Relaxed structures: Fm-3m Ni(100) on P43212 ZnP2(001)

4 cells of Ni(100) on 1 of ZnP2(001), with [01-1] along [100]; the film is strained by +2.7% and +2.7% in the plane and −2.9% along its normal. The learned potential PET-MAD placed the film on the substrate, for up to three pairs of terminations. DFT then relaxed up to 6 Å on each side of the interface, with the rest of the substrate held and the rest of the film rigid, and the same atoms of each slab alone.

The interface (Ni28P16Zn8), relaxed in r2SCAN+rVV10:
52
Lattice="5.0366 0 0 0 5.0366 0 0 0 43.2" pbc="T T F"
P 3.63 1.012 7.575
Zn 2.032 4.403 7.983
P 2.632 2.392 8.925
P 0.034 0.035 8.97
P 0.971 1.59 10.168
Zn 4.339 3.268 10.315
Zn 1.743 0.681 12.168
P 3.431 4.037 12.322
P 4.995 4.94 13.516
P 2.56 2.422 13.55
P 4.124 1.519 14.744
Zn 0.775 3.2 14.898
Zn 3.2 0.775 16.759
P 1.519 4.124 16.913
P 2.422 2.56 18.107
P 4.94 4.995 18.142
P 4.047 3.417 19.328
Zn 0.684 1.737 19.483
Zn 3.3 4.325 21.329
P 1.608 1 21.49
P 0.131 4.968 22.645
P 2.498 2.606 22.714
Zn 3.929 1.333 23.941
P 1.226 3.735 24.169
Ni 2.557 2.5 25.544
Ni 2.519 4.993 25.499
Ni 0.028 0.004 25.591
Ni 0.067 2.557 25.589
Ni 1.307 1.251 27.23
Ni 3.801 1.252 27.206
Ni 3.8 3.78 27.23
Ni 1.31 3.778 27.268
Ni 0.032 0 28.893
Ni 0.034 2.513 28.9
Ni 2.561 2.51 28.901
Ni 2.558 5.035 28.914
Ni 1.296 1.255 30.58
Ni 3.814 1.255 30.58
Ni 1.296 3.774 30.58
Ni 3.814 3.774 30.58
Ni 0.037 2.514 32.264
Ni 2.555 2.514 32.264
Ni 0.037 5.033 32.264
Ni 2.555 5.033 32.264
Ni 1.296 1.255 33.947
Ni 3.814 1.255 33.947
Ni 1.296 3.774 33.947
Ni 3.814 3.774 33.947
Ni 0.037 2.514 35.631
Ni 2.555 2.514 35.631
Ni 0.037 5.033 35.631
Ni 2.555 5.033 35.631

The strained slab of Fm-3m Ni(100) alone (Ni28), relaxed in r2SCAN+rVV10:
28
Lattice="5.0366 0 0 0 5.0366 0 0 0 24" pbc="T T F"
Ni 0.036 2.512 7.011
Ni 2.555 2.512 7.011
Ni 0.036 5.031 7.011
Ni 2.555 5.031 7.011
Ni 1.296 1.253 8.618
Ni 3.814 1.253 8.618
Ni 1.296 3.772 8.618
Ni 3.814 3.772 8.618
Ni 0.036 2.512 10.32
Ni 2.555 2.512 10.32
Ni 0.036 5.031 10.32
Ni 2.555 5.031 10.32
Ni 1.296 1.253 12
Ni 3.814 1.253 12
Ni 1.296 3.772 12
Ni 3.814 3.772 12
Ni 0.036 2.512 13.684
Ni 2.555 2.512 13.684
Ni 0.036 5.031 13.684
Ni 2.555 5.031 13.684
Ni 1.296 1.253 15.367
Ni 3.814 1.253 15.367
Ni 1.296 3.772 15.367
Ni 3.814 3.772 15.367
Ni 0.036 2.512 17.051
Ni 2.555 2.512 17.051
Ni 0.036 5.031 17.051
Ni 2.555 5.031 17.051
